Relaxed surfaces of Hf2CN (R-3m)

Miller indices refer to the conventional cell with roughly a = 3.2 Å, c = 15.8 Å. A slab's termination, or an adsorbate's site, needn't be the most stable one. Unless it was free, the lattice is the bulk crystal's, which may come from another functional.

A (10-14) slab (7 C, 14 Hf and 7 N atoms), relaxed in r2SCAN:
28
Lattice="3.2422 0 0 0 6.4867 0 0 0 28.7833" pbc="T T F"
N 1.621 1.635 7.526
C 1.621 4.852 7.494
Hf 0 3.259 7.631
Hf 0 6.477 7.607
Hf 1.621 1.594 9.841
N 0 3.247 9.757
Hf 1.621 4.898 9.832
C 0 6.485 9.78
Hf 0 0.02 12.073
C 1.621 1.624 12.119
Hf 0 3.221 12.101
N 1.621 4.863 12.12
Hf 1.621 1.634 14.375
C 0 3.241 14.392
Hf 1.621 4.848 14.408
N 0 6.484 14.392
N 1.621 1.619 16.663
Hf 0 3.261 16.682
C 1.621 4.858 16.665
Hf 0 6.462 16.71
Hf 1.621 4.888 18.942
Hf 1.621 1.584 18.951
N 0 3.235 19.026
C 0 6.483 19.004
Hf 0 0.005 21.176
Hf 0 3.223 21.153
C 1.621 1.63 21.29
N 1.621 4.847 21.257
